Relaxed surfaces of Ca3WO6 (P21/c)

Miller indices refer to the conventional cell with roughly a = 5.6 Å, b = 5.8 Å, c = 9.7 Å, beta = 124.6°. A slab's termination, or an adsorbate's site, needn't be the most stable one. Unless it was free, the lattice is the bulk crystal's, which may come from another functional.

A (011) slab (36 Ca, 72 O and 12 W atoms), relaxed in r2SCAN+rVV10:
120
Lattice="11.0161 0 0 5.4604 9.8467 0 0 0 29.0806" pbc="T T F"
Ca 5.944 9.356 7.894
O 6.557 3.411 8.258
O 11.886 3.83 8.358
O 7.023 7.388 8.418
Ca 2.693 2.321 8.602
Ca 7.753 5.295 8.616
O 13.462 6.81 8.586
Ca 8.248 1.83 8.798
O 9.792 8.121 8.795
O 10.607 1.467 8.943
O 12.885 9.55 8.876
Ca 4.761 6.25 9.047
Ca 11.284 6.275 9
O 2.168 0.048 9.081
O 15.446 8.508 9.089
O 4.71 1.622 9.191
O 9.314 3.868 9.207
O 3.937 4.145 9.233
W 5.484 3.179 9.832
W 11.005 3.165 9.833
W 8.253 8.229 9.802
W 13.705 8.197 9.809
O 6.285 4.95 10.351
Ca 11.127 9.803 10.428
O 1.605 2.465 10.549
O 8.852 6.455 10.471
O 6.965 2.19 10.583
O 12.08 7.692 10.701
O 11.334 4.817 10.787
Ca 10.889 0.086 10.989
O 14.663 6.767 10.993
O 6.769 8.056 11.063
O 9.105 9.174 11.232
Ca 2.678 4.67 11.338
O 14.155 9.414 11.254
O 9.99 2.477 11.426
Ca 8.479 4.366 11.389
O 4.607 3.017 11.547
Ca 2.93 1.46 12.072
Ca 5.624 6.349 12.117
Ca 10.702 6.633 12.152
Ca 7.981 1.435 12.439
O 11.738 9.816 12.806
O 0.973 0.469 13.005
Ca 13.732 8.089 13.118
Ca 7.96 8.368 13.129
O 7.431 3.554 13.226
O 2.273 3.348 13.278
O 9.734 4.943 13.371
O 12.699 5.992 13.451
Ca 10.989 2.914 13.619
O 4.299 5.138 13.579
O 5.001 8.032 13.608
O 7.319 6.201 13.711
Ca 5.262 3.036 13.765
O 9.404 0.614 13.908
O 3.965 0.849 13.989
O 10.078 7.995 13.976
W 2.706 4.723 14.54
W 8.214 4.723 14.54
W 5.437 9.646 14.54
W 10.945 9.646 14.54
O 6.351 1.452 15.104
O 12.464 8.597 15.091
O 7.025 8.832 15.173
Ca 11.167 6.41 15.316
O 9.11 3.245 15.37
O 11.428 1.415 15.473
O 12.13 4.308 15.502
Ca 5.44 6.532 15.461
O 3.73 3.455 15.63
O 6.695 4.503 15.71
O 14.156 6.098 15.803
O 8.998 5.892 15.855
Ca 8.469 1.078 15.952
Ca 2.697 1.357 15.962
O 15.456 8.977 16.075
O 10.151 9.477 16.274
Ca 8.448 8.011 16.642
Ca 5.727 2.814 16.929
Ca 10.805 3.097 16.964
Ca 13.499 7.986 17.008
O 11.821 6.429 17.534
Ca 2.735 4.776 17.742
Ca 7.95 5.08 17.692
O 6.439 6.969 17.655
O 2.273 0.032 17.826
O 7.324 0.272 17.848
O 9.66 1.39 18.018
O 1.766 2.68 18.088
Ca 5.54 9.36 18.092
O 5.095 4.629 18.294
O 4.349 1.754 18.379
O 14.824 6.981 18.531
O 9.464 7.256 18.498
O 7.577 2.992 18.609
O 10.144 4.496 18.729
Ca 10.762 9.49 18.653
W 5.424 6.281 19.247
W 10.945 6.267 19.249
W 2.724 1.249 19.272
W 8.176 1.217 19.278
O 12.492 5.301 19.848
O 7.115 5.578 19.874
O 11.719 7.824 19.89
O 0.983 0.938 19.992
Ca 11.668 3.196 20.033
O 14.261 9.398 20
Ca 5.145 3.171 20.081
O 5.822 7.979 20.138
O 9.004 9.743 20.204
O 6.636 1.325 20.285
Ca 8.181 7.616 20.283
O 2.967 2.636 20.494
Ca 8.676 4.151 20.464
Ca 13.736 7.125 20.479
O 9.406 2.059 20.662
O 4.543 5.616 20.723
O 9.872 6.036 20.823
Ca 10.485 0.091 21.186

A (11-1) slab (18 Ca, 36 O and 6 W atoms), relaxed in r2SCAN+rVV10 with the first 20 atoms held:
60
Lattice="7.9578 0 0 0.0329 7.9982 0 0 0 25.9904" pbc="T T F"
Ca 1.971 1.877 11.504
O 0.431 0.136 11.649
O 4.588 3.265 11.58
Ca 2.09 6.004 11.638
O 3.435 0.116 12.037
O 7.593 3.245 11.969
Ca 5.966 5.375 11.979
Ca 6.053 1.504 12.113
O 5.834 7.372 13.124
O 0.626 5.38 13.369
O 3.63 5.769 13.369
O 1.839 2.918 13.557
W 0.049 3.587 13.805
Ca 4.028 3.587 13.805
Ca 0.066 7.586 13.805
W 4.045 7.586 13.805
O 6.218 4.256 14.054
O 4.426 1.405 14.242
O 7.431 1.794 14.242
O 2.256 7.8 14.487
O 0.626 4.309 7.641
Ca 2.104 5.942 7.699
O 4.521 7.437 7.687
Ca 1.966 2.596 7.847
Ca 5.762 1.28 8.045
O 3.564 4.263 7.988
O 7.574 7.598 7.959
Ca 5.996 5.797 8.121
O 5.825 3.49 9.053
O 3.624 1.948 9.338
O 0.639 1.604 9.424
O 1.815 7.086 9.589
W 4.088 3.764 9.783
Ca 7.952 3.838 9.753
W 0.041 7.811 9.79
Ca 3.988 7.761 9.829
O 6.173 0.475 10.091
O 4.474 5.577 10.219
O 7.375 6.026 10.197
O 2.245 3.995 10.369
Ca 2 5.734 15.516
O 4.591 7.038 15.585
Ca 2.033 1.721 15.656
O 0.421 3.933 15.687
O 7.627 6.927 15.846
O 3.291 3.87 15.925
Ca 5.97 1.299 16.086
Ca 6.115 5.231 16.178
O 0.366 1.237 17.209
O 3.861 1.596 17.183
O 5.858 3.192 17.398
W 3.935 3.475 17.589
O 1.889 7.081 17.581
W 0.044 7.347 17.56
O 4.433 5.214 17.926
Ca 4.088 7.434 17.909
Ca 0.188 3.386 17.995
O 6.338 7.928 18.135
O 7.69 5.634 18.158
O 2.508 3.389 18.665

A (001) slab (12 Ca, 24 O and 4 W atoms), relaxed in r2SCAN+rVV10 with the first 16 atoms held:
40
Lattice="5.508 0 0 0 5.7995 0 0 0 29.7134" pbc="T T F"
Ca 2.906 5.454 11.736
O 0.702 0.314 11.882
O 4.657 4.199 13.104
O 4.009 1.017 13.27
W 0.071 0 13.675
Ca 2.825 2.9 13.675
O 1.641 4.783 14.08
O 0.993 1.6 14.246
O 4.949 5.485 15.468
Ca 2.744 0.345 15.613
Ca 0.176 3.245 15.715
O 3.48 2.586 15.861
O 1.927 4.5 17.082
O 1.279 1.883 17.248
Ca 0.095 0 17.654
W 2.849 2.9 17.654
O 4.988 5.473 7.551
Ca 2.982 0.317 7.876
O 3.3 2.588 7.877
Ca 5.426 3.375 7.912
O 1.9 4.546 9.155
O 1.12 1.982 9.337
Ca 0.08 0.027 9.674
W 2.745 2.906 9.672
O 4.37 3.881 10.058
O 3.645 1.241 10.168
O 2.188 3.201 11.498
Ca 5.475 2.558 11.626
O 4.406 3.957 18.105
O 3.8 1.313 18.194
O 2.248 3.15 19.479
O 0.909 0.399 19.739
Ca 5.458 2.639 19.655
Ca 3.065 5.391 19.745
O 4.204 1.101 21.084
O 4.611 4.316 21.203
W 0.304 0.018 21.411
Ca 2.811 2.738 21.793
O 1.659 4.677 21.834
O 0.958 1.398 22.381

A (111) slab (24 Ca, 48 O and 8 W atoms), relaxed in r2SCAN+rVV10:
80
Lattice="7.9983 0 0 -0.4448 11.2506 0 0 0 25.9706" pbc="T T F"
O 3.377 4.469 7.647
O 0.334 2.151 7.795
O -0.204 7.884 7.776
O 3.647 9.529 8.048
O 5.552 11.231 8.191
Ca -0.011 5.871 8.548
Ca 5.934 8.677 8.465
Ca 0.2 0.183 8.629
Ca 2.15 2.732 8.745
Ca 6.45 2.719 8.68
Ca 1.623 8.623 8.708
O 5.789 4.99 8.782
W 3.953 5.503 8.979
W 3.879 11.107 8.96
O 2.294 6.438 9.06
O 1.971 11.203 9.116
O 4.307 1.767 9.152
O 4.734 7.15 9.664
O 0.56 3.963 10.05
O 7.337 9.552 10.161
O 7.452 1.413 10.443
O 3.617 4.576 10.478
O 4.261 10.536 10.623
O -0.194 6.824 10.681
O 1.76 8.677 11.031
O 1.953 2.073 11.45
Ca 4.222 2.617 11.399
Ca 1.766 5.783 11.425
W 0.165 2.826 11.513
Ca 5.908 5.784 11.462
Ca 3.969 8.376 11.502
O 6.352 3.502 11.622
W -0.056 8.49 11.627
Ca 2.035 11.038 11.784
Ca 6.156 11.108 11.947
O 6.124 8.322 12.215
O 0.152 10.122 12.642
O 0.751 4.219 12.724
O 3.585 6.515 12.77
O 4.745 1.002 12.87
O 7.805 1.737 13.101
O 0.522 7.474 13.201
O 3.356 9.77 13.247
O 3.954 3.867 13.329
O 5.982 5.667 13.756
Ca 5.949 2.882 14.023
Ca 2.072 2.951 14.187
W 4.163 5.499 14.344
O 5.753 10.487 14.349
O 2.598 0.665 14.521
Ca 0.138 5.613 14.469
Ca 2.341 8.206 14.546
Ca 6.197 8.205 14.509
W 3.941 11.164 14.458
Ca 0.33 0.122 14.572
O 2.347 5.312 14.939
O 7.844 3.453 15.348
O 4.3 7.165 15.29
O 5.098 1.325 15.528
O 0.49 9.413 15.493
O 4.768 4.437 15.81
O 3.547 10.026 15.921
O 7.372 6.839 16.306
O 0.245 0.972 16.819
O 2.136 2.786 16.855
O 1.813 7.551 16.911
W 0.227 2.882 17.01
W 0.154 8.486 16.992
Ca 2.402 0.006 17.226
O 6.316 8.999 17.189
Ca 6.1 0.019 17.291
Ca 4.352 2.556 17.342
Ca 2.483 5.366 17.263
Ca 4.117 8.118 17.423
Ca 6.171 5.312 17.506
O 6.554 2.758 17.78
O 0.46 4.46 17.923
O 4.218 0.587 18.176
O 4.311 6.105 18.195
O 0.73 9.52 18.324

A (010) slab (12 Ca, 24 O and 4 W atoms), relaxed in r2SCAN+rVV10:
40
Lattice="5.508 0 0 -0.0476 7.9576 0 0 0 26.92" pbc="T T F"
O 4.437 4.687 7.73
O 1.579 3.655 8.251
O 4.858 2.168 8.887
W 5.442 3.953 9.002
Ca 2.708 5.552 9.007
Ca 5.414 0.009 9.189
O 0.536 5.861 9.435
Ca 2.679 2.251 9.668
O 3.445 7.495 10.128
O 3.968 4.289 10.332
O 1.238 0.551 10.855
O 0.972 3.568 10.852
Ca 5.458 5.709 11.637
O 3.442 1.785 11.761
W 2.727 7.931 11.904
Ca 2.751 3.924 12.211
Ca 0.117 1.982 12.282
O 2.14 6.157 12.253
O 4.364 7.51 12.761
O 1.84 0.535 13.467
O 4.57 4.513 13.453
O 1.634 3.531 14.158
Ca 2.848 5.961 14.637
O 4.917 2.178 14.667
Ca -0.026 7.903 14.709
W -0.003 3.953 15.016
O 0.664 5.764 15.159
Ca 2.728 1.731 15.283
O 3.968 4.53 16.065
O 3.703 7.547 16.068
O 1.238 0.31 16.588
O 0.714 3.516 16.792
Ca 5.409 6.23 17.252
O 3.314 1.882 17.485
Ca 2.636 3.988 17.731
Ca 5.486 1.573 17.913
W 2.664 7.932 17.918
O 2.08 6.147 18.033
O 4.31 7.634 18.669
O 1.706 0.708 19.19

A (10-2) slab (18 Ca, 36 O and 6 W atoms), relaxed in r2SCAN+rVV10:
60
Lattice="5.7995 0 0 0 9.7051 0 0 0 28.5688" pbc="T T F"
O 3.962 2.111 8.132
Ca 5.77 0.616 8.161
O 5.558 8.017 8.398
O 2.098 0.198 8.569
O 1.071 5.491 8.597
Ca 5.25 3.815 8.866
Ca 3.27 8.025 8.939
O 4.181 5.817 9.119
O 1.203 2.421 9.612
W 0.053 6.63 9.605
W 2.948 1.526 9.651
O 4.426 0.313 9.88
O 1.635 7.446 10.403
O 3.786 3.014 10.558
Ca 2.524 4.952 10.591
O 0.231 5.132 11.009
O 4.826 7.541 11.022
Ca 0.336 9.404 11.224
O 2.418 0.705 11.36
Ca 5.794 3.026 11.834
Ca 2.945 8.147 12.158
O 3.121 5.884 12.643
O 5.437 1.047 12.906
Ca 5.488 6.313 12.95
O 1.81 3.479 13.113
O 0.939 8.392 13.297
Ca 3.183 1.623 13.365
O 4.458 3.767 13.669
O 4.115 8.665 13.982
W 2.839 4.741 14.118
W 5.739 9.571 14.451
O 1.215 5.646 14.587
O 1.558 0.839 14.9
Ca 0.283 2.984 15.204
O 3.839 5.92 15.272
O 4.71 1.128 15.455
Ca 2.588 7.999 15.619
O 2.537 3.56 15.663
O 0.221 8.428 15.926
Ca 0.046 6.165 16.411
Ca 2.894 1.581 16.734
O 5.318 3.901 17.209
Ca 3.236 4.908 17.345
O 1.927 6.771 17.547
O 3.131 9.179 17.56
O 0.887 1.593 18.011
Ca 5.424 9.359 17.978
O 4.535 6.866 18.166
O 1.527 4.294 18.689
W 0.048 3.08 18.917
O 4.102 2.186 18.957
W 2.953 7.682 18.964
O 1.282 8.495 19.45
Ca 0.37 6.286 19.63
Ca 2.35 0.792 19.703
O 4.998 4.409 19.999
O 3.971 8.82 19.972
O 2.658 6.295 20.171
O 1.062 2.495 20.437
Ca 2.87 3.99 20.408

A (10-2) slab (30 Ca, 60 O and 10 W atoms), relaxed in r2SCAN+rVV10:
100
Lattice="5.7995 0 0 0 9.7051 0 0 0 37.6014" pbc="T T F"
O 3.962 2.084 8.149
Ca 5.77 0.584 8.174
O 5.595 7.976 8.428
O 2.099 0.142 8.56
O 1.097 5.436 8.613
Ca 5.256 3.774 8.9
Ca 3.287 7.964 8.909
O 4.21 5.778 9.144
W 2.935 1.484 9.642
O 1.17 2.331 9.587
W 0.093 6.577 9.623
O 4.385 0.236 9.874
O 1.691 7.389 10.414
O 3.767 2.964 10.596
Ca 2.594 4.986 10.719
O 0.266 5.081 11.026
O 4.88 7.477 11.052
Ca 0.367 9.345 11.171
O 2.39 0.703 11.359
Ca 0.039 2.989 11.859
Ca 3.027 8.2 12.133
O 5.357 0.958 12.795
O 3.137 5.948 12.771
Ca 5.541 6.282 12.998
O 1.796 3.557 13.17
Ca 3.196 1.722 13.251
O 1.006 8.369 13.282
O 4.474 3.791 13.683
O 4.188 8.569 14.01
W 2.869 4.756 14.236
W 5.764 9.581 14.382
O 1.558 0.919 14.693
O 1.247 5.694 14.729
Ca 0.309 3.066 15.275
O 4.781 1.154 15.394
O 3.854 5.894 15.391
Ca 2.513 7.791 15.414
O 2.596 3.554 15.727
O 0.33 8.522 15.916
Ca 2.85 1.425 16.536
Ca 5.75 6.326 16.546
O 5.478 4.137 17.234
O 3.195 8.976 17.261
Ca 3.204 4.727 17.658
O 1.869 6.644 17.724
O 1.022 1.799 17.795
Ca 5.407 9.655 17.784
O 4.171 2.069 18.357
O 4.466 6.844 18.385
W 5.778 3.058 18.795
W 2.878 7.854 18.807
O 1.566 4.069 19.216
O 1.271 8.844 19.244
Ca 2.507 1.258 19.817
O 3.921 9.114 19.806
O 4.769 4.269 19.877
Ca 0.305 6.186 19.943
O 0.296 1.937 20.34
O 2.578 6.775 20.367
Ca 2.85 4.587 21.056
Ca 5.75 9.488 21.065
O 3.229 2.391 21.685
O 5.496 7.358 21.874
O 1.881 0.053 22.208
Ca 5.413 3.122 22.188
O 0.954 5.018 22.21
Ca 3.209 7.847 22.326
O 4.457 0.289 22.908
O 4.147 5.218 22.873
W 2.864 1.331 23.219
W 5.769 6.157 23.365
O 1.288 2.343 23.591
O 1.574 7.122 23.919
O 3.905 2.544 24.319
O 4.696 7.356 24.431
Ca 0.296 9.191 24.35
Ca 2.642 4.631 24.603
O 2.457 0.249 24.806
O 0.237 4.965 24.83
Ca 0.128 2.713 25.468
Ca 2.939 7.924 25.742
O 5.289 0.504 26.243
Ca 3.266 1.568 26.431
O 1.98 3.436 26.549
O 3.166 5.832 26.576
Ca 5.494 5.927 26.883
O 0.867 7.949 27.005
O 4.59 3.523 27.188
O 1.485 0.971 27.727
W 2.992 4.336 27.978
O 4.07 8.581 28.014
W 0.035 9.429 27.959
O 1.31 5.134 28.457
Ca 0.387 2.948 28.692
Ca 2.356 7.139 28.702
O 4.999 1.066 29.042
O 3.996 5.476 28.988
O 2.695 2.937 29.173
Ca 2.87 0.624 29.428
O 1.063 8.828 29.452

A (10-1) slab (12 Ca, 24 O and 4 W atoms), relaxed in r2SCAN+rVV10:
40
Lattice="5.7995 0 0 0 7.9578 0 0 0 25.6548" pbc="T T F"
O 5.23 4.21 7.733
O 2.526 1.778 7.948
O 4.627 0.134 8.008
O 2.503 6.388 8.289
Ca 0.174 2.235 8.44
Ca 3.201 4.034 8.378
Ca 0.149 6.147 8.447
W 2.949 0.169 8.747
O 1.179 0.342 9.581
O 1.315 3.671 9.999
O 4.391 3.193 10.297
O 3.614 0.243 10.463
O 5.342 5.755 10.663
W 5.77 3.988 11.312
Ca 5.725 0.064 11.401
Ca 2.576 2.126 11.411
Ca 3.164 6.106 11.708
O 0.338 2.238 12.087
O 1.484 4.669 12.426
O 4.609 4.414 12.816
O 1.709 7.605 12.839
O 4.384 7.35 13.229
O 3.238 1.824 13.568
Ca 0.264 5.913 13.947
Ca 5.475 1.936 14.244
W 2.87 0.074 14.343
Ca 2.826 3.997 14.254
O 2.443 6.264 14.991
O 0.715 3.819 15.192
O 1.491 0.868 15.358
O 4.215 0.39 15.655
O 4.078 3.719 16.074
W 0.049 3.892 16.908
Ca 3.074 1.827 17.215
Ca 3.049 5.872 17.208
Ca 0.301 0.027 17.277
O 5.403 5.631 17.366
O 1.728 3.927 17.646
O 5.425 2.283 17.707
O 2.33 7.809 17.921

A (100) slab (18 Ca, 36 O and 6 W atoms), relaxed in r2SCAN+rVV10:
60
Lattice="5.7995 0 0 0 9.6509 0 0 0 28.6449" pbc="T T F"
Ca 5.459 9.18 8.015
O 1.581 8.049 8.136
O 4.387 7.292 8.324
O 1.148 3.64 8.364
O 4.315 3.131 8.543
Ca 0.422 5.913 8.503
O 0.481 1.2 9.228
Ca 2.692 1.809 9.273
O 2.448 5.885 9.351
W 2.881 7.667 9.458
O 3.679 9.475 9.479
W 5.767 3.033 9.587
O 5.548 4.751 10.433
O 1.333 7.998 10.777
O 1.724 2.871 10.991
Ca 3.187 4.701 11.02
Ca 5.499 0.023 11.08
O 4.688 2.293 11.126
O 3.862 7.302 11.104
Ca 5.712 6.483 12.046
Ca 3.114 1.816 12.695
Ca 0.329 3.291 12.717
O 1.788 5.444 12.815
Ca 2.514 8.071 12.819
O 1.132 0.597 12.871
O 4.267 9.527 13.037
O 4.308 4.746 13.122
O 0.373 7.921 13.949
W 5.752 0.087 14.286
O 2.158 3.187 14.268
O 5.058 1.94 14.377
W 2.852 5.04 14.359
O 3.273 6.857 14.696
O 1.409 0.381 15.523
O 1.368 5.251 15.608
O 4.032 4.531 15.774
Ca 5.414 6.707 15.826
O 4.687 9.334 15.83
Ca 3.229 1.836 15.928
Ca 0.214 3.311 15.95
Ca 2.812 8.295 16.599
O 1.788 2.834 17.519
O 0.962 7.476 17.541
Ca 0.287 0.426 17.625
Ca 2.6 5.104 17.565
O 4.624 2.256 17.654
O 4.233 6.78 17.868
O 2.649 0.377 18.212
W 2.867 2.094 19.057
O 0.779 5.303 19.166
W 5.781 7.111 19.187
O 5.348 8.894 19.294
Ca 5.592 3.318 19.372
O 3.381 3.928 19.417
O 1.415 1.997 20.102
Ca 3.322 8.865 20.141
O 4.047 1.487 20.281
O 1.488 7.487 20.321
O 4.48 6.729 20.508
Ca 2.559 5.598 20.63

A (100) slab (30 Ca, 60 O and 10 W atoms), relaxed in r2SCAN+rVV10:
100
Lattice="5.7995 0 0 0 9.6509 0 0 0 37.7281" pbc="T T F"
Ca 5.394 9.292 8.074
O 1.566 8.204 8.217
O 0.983 3.775 8.282
Ca 0.458 6.047 8.494
O 4.355 7.434 8.461
O 4.159 3.342 8.76
Ca 2.476 1.975 8.867
O 0.33 1.344 9.221
O 3.566 0.102 9.5
O 2.359 6.113 9.635
W 2.858 7.888 9.604
W 5.716 3.202 9.676
O 5.531 4.961 10.387
O 1.662 3.001 10.818
O 1.443 8.304 10.912
Ca 3.25 4.689 11.055
Ca 5.443 0.131 11.159
O 4.007 7.702 11.177
O 4.786 2.525 11.288
Ca 0.046 6.592 11.955
Ca 2.907 1.657 12.151
O 1.904 5.55 12.781
O 1.025 0.751 12.872
Ca 0.35 3.339 13
Ca 2.615 8.115 13.001
O 4.524 5.055 13.216
O 4.203 0.165 13.266
O 2.61 3.153 13.796
O 0.349 7.985 13.818
W 2.921 4.995 14.309
W 0.026 0.152 14.373
O 5.466 1.999 14.802
O 3.241 6.819 14.806
O 1.331 4.934 15.396
O 1.589 0.133 15.473
Ca 5.481 6.593 15.536
Ca 3.259 1.801 15.582
O 3.935 4.424 15.829
O 4.793 9.257 15.88
Ca 0.024 3.419 16.568
Ca 2.907 8.243 16.584
O 1.029 7.236 17.332
O 1.908 2.446 17.351
Ca 2.576 5.05 17.628
Ca 0.355 0.251 17.661
O 4.518 1.935 17.792
O 4.206 6.743 17.785
O 0.322 4.846 18.345
O 2.609 0.037 18.36
W 2.916 1.869 18.876
W 0.016 6.676 18.852
O 3.222 3.699 19.383
O 5.509 8.508 19.369
O 1.306 1.802 19.943
O 1.619 6.611 19.936
Ca 5.476 3.495 20.1
Ca 3.255 8.294 20.067
O 3.929 1.31 20.397
O 4.807 6.1 20.377
Ca 0.008 0.302 21.144
Ca 2.923 5.126 21.161
O 1.893 8.939 21.848
O 1.035 4.121 21.899
Ca 0.359 6.745 22.146
Ca 2.581 1.952 22.192
O 4.231 3.611 22.332
O 4.489 8.412 22.255
O 0.341 1.726 22.922
O 2.567 6.546 22.926
W 0.021 3.55 23.419
W 2.926 8.393 23.355
O 3.249 0.56 23.91
O 5.51 5.392 23.933
O 1.624 3.49 24.512
O 1.303 8.38 24.462
Ca 5.515 0.43 24.728
Ca 3.25 5.206 24.728
O 4.803 2.995 24.947
O 3.925 7.794 24.856
Ca 0.008 6.889 25.577
Ca 2.945 1.953 25.773
O 1.886 6.021 26.44
O 1.108 0.843 26.551
Ca 2.543 8.415 26.569
Ca 0.35 3.856 26.673
O 4.343 0.241 26.816
O 4.562 5.544 26.91
O 2.631 3.584 27.341
W 5.757 0.658 28.124
O 5.259 2.433 28.093
W 2.816 5.343 28.052
O 0.666 8.443 28.228
O 3.23 7.201 28.507
Ca 5.375 6.57 28.861
O 1.259 5.204 28.968
Ca 3.357 2.499 29.234
O 1.456 1.112 29.267
O 3.883 4.77 29.446
O 4.466 0.341 29.511
Ca 2.495 8.904 29.655

A (110) slab (18 Ca, 36 O and 6 W atoms), relaxed in r2SCAN+rVV10 with the first 23 atoms held:
60
Lattice="7.9983 0 0 3.7603 8.8882 0 0 0 25.5811" pbc="T T F"
Ca 2.598 2.542 10.92
Ca 6.47 2.573 11.086
O 5.974 8.717 11.111
O 3.95 6.979 11.488
O 4.722 4.007 11.645
O 7.828 4.874 11.722
W 4.156 8.885 11.684
Ca 8.155 8.885 11.684
O 8.6 1.902 11.88
O 6.576 0.164 12.256
Ca 6.08 6.308 12.282
Ca 9.952 6.339 12.448
O 3.717 1.838 12.889
O 2.583 4.255 13.338
O 7.836 7.383 13.42
W 4.378 3.551 13.472
Ca 8.378 3.551 13.472
O 4.682 8.607 13.523
O 6.174 2.847 13.605
O 5.04 5.263 14.055
Ca 6.803 0.762 14.495
Ca 2.677 0.794 14.661
O 10.18 6.938 14.687
O 3.943 3.047 7.237
Ca 2.542 4.816 7.58
O 5.945 1.202 7.72
O 7.544 8.67 7.722
O 8.629 5.826 8.098
O 3.694 6.605 8.143
W 4.153 1.507 8.166
Ca 8.023 1.874 8.263
Ca 9.87 7.857 8.603
O 2.234 1.618 8.659
Ca 5.615 8.028 8.847
O 7.47 3.629 9.364
O 7.822 0.271 9.837
W 8.143 5.343 9.827
O 6.408 6.097 9.826
O 2.045 4.575 9.936
Ca 4.222 5.386 9.935
O 4.58 1.675 9.969
O 8.868 7.029 10.482
Ca 4.323 7.021 15.095
O 8.77 1.953 15.191
O 8.226 5.205 15.201
W 8.311 7.121 15.308
O 4.887 0.181 15.36
O 4.087 3.13 15.373
O 6.425 7.472 15.513
Ca 6.127 4.493 15.99
Ca 2.523 4.76 16.279
O 6.83 2.372 16.873
O 2.495 1.064 17
Ca 4.688 1.544 17.018
W 8.673 1.853 17.039
O 4.547 5.798 16.953
O 8.314 7.114 17.139
Ca 5.879 7.661 17.649
O 0.233 0.249 17.776
O 9.306 3.345 17.794

A (11-5) slab (36 Ca, 72 O and 12 W atoms), relaxed in r2SCAN+rVV10 with the first 46 atoms held:
120
Lattice="7.9983 0 0 0.7914 17.8784 0 0 0 25.8659" pbc="T T F"
O 2.001 3.711 10.971
Ca 6.191 9.704 11.034
Ca 2.32 9.538 11.065
Ca 2.297 1.191 11.245
Ca 6.424 1.025 11.277
O 2.616 7.019 11.34
O 4.755 5.326 11.589
O 8.281 14.252 11.767
O 4.428 1.985 11.917
O 6.988 16.665 11.876
O 7.543 2.994 11.979
Ca 0.412 7.153 12.044
W 4.411 7.153 12.044
W 0.808 16.092 12.044
Ca 4.807 16.092 12.044
O 1.28 11.312 12.109
O 4.394 12.321 12.172
O 2.626 15.519 12.212
O 0.542 0.053 12.321
O 4.067 8.98 12.5
O 6.207 7.287 12.748
Ca 6.525 13.115 12.843
Ca 2.398 13.281 12.811
Ca 6.502 4.767 13.023
Ca 2.631 4.601 13.055
O 6.821 10.595 13.117
O 0.962 8.902 13.366
O 4.487 17.829 13.545
O 2.403 2.363 13.654
O 0.635 5.561 13.694
Ca 0.222 1.79 13.822
W 4.222 1.79 13.822
O 3.749 6.57 13.757
W 0.618 10.729 13.822
Ca 4.617 10.729 13.822
O 5.485 14.888 13.887
O 8.6 15.897 13.949
O 6.04 1.217 13.99
O 4.747 3.63 14.099
O 8.273 12.556 14.277
O 2.413 10.863 14.526
Ca 2.732 16.691 14.621
Ca 6.603 16.857 14.589
Ca 6.836 8.178 14.832
Ca 2.709 8.344 14.801
O 3.028 14.172 14.895
O 0.602 10.128 7.414
O 2.412 0.509 7.451
Ca 2.738 3.024 7.763
Ca 6.839 11.704 7.798
O 7.662 7.141 7.96
O 4.344 16.007 8.001
O 7.868 13.495 8.333
O 4.939 12.782 8.437
O 6.443 17.647 8.383
Ca 0.099 0.019 8.478
O 0.937 3.99 8.536
O 3.848 4.878 8.521
W 8.207 8.761 8.51
W 4.588 17.766 8.53
Ca 4.256 8.953 8.557
O 6.422 9.524 8.588
O 2.072 8.307 8.736
Ca 6.333 14.923 8.792
O 3.842 1.686 9.186
Ca 6.004 5.796 9.217
Ca 2.045 5.968 9.301
O 6.433 3.524 9.595
Ca 2.948 15.159 9.642
O 0.406 1.64 9.86
O 4.062 10.611 9.993
O 1.043 16.361 10.093
W 0.185 3.569 10.214
W 4.564 12.462 10.222
Ca 0.567 12.651 10.219
O 2.759 13.027 10.214
O 3.993 17.261 10.201
Ca 4.287 3.566 10.326
O 5.018 7.681 10.261
O 8.202 8.916 10.39
O 6.419 11.92 10.492
O 7.916 5.444 10.598
O 5.034 14.36 10.551
O 7.993 3.522 15.315
O 5.111 12.438 15.268
O 6.608 5.962 15.374
O 4.825 8.966 15.476
Ca 0.743 14.316 15.54
Ca 4.462 5.231 15.647
W 0.465 5.42 15.644
O 8.009 10.201 15.605
O 1.036 0.621 15.665
O 2.27 4.855 15.652
W 4.844 14.313 15.651
O 3.987 1.521 15.773
O 0.968 7.271 15.873
O 4.623 16.242 16.006
Ca 2.081 2.723 16.224
O 6.594 14.358 16.271
Ca 2.984 11.914 16.565
Ca 7.023 12.086 16.649
O 1.188 16.196 16.68
Ca 6.694 2.959 17.074
O 2.957 9.575 17.13
W 0.441 0.116 17.336
O 6.606 8.358 17.278
Ca 0.774 8.929 17.309
O 1.181 13.004 17.345
O 4.092 13.892 17.33
O 8.088 5.1 17.429
W 4.821 9.121 17.356
Ca 4.931 17.863 17.388
O 6.585 0.235 17.483
O 5.159 4.387 17.533
O 0.685 1.875 17.865
O 5.365 10.741 17.906
Ca 6.188 6.178 18.068
Ca 2.291 14.858 18.103
O 2.617 17.373 18.414
O 4.428 7.754 18.452
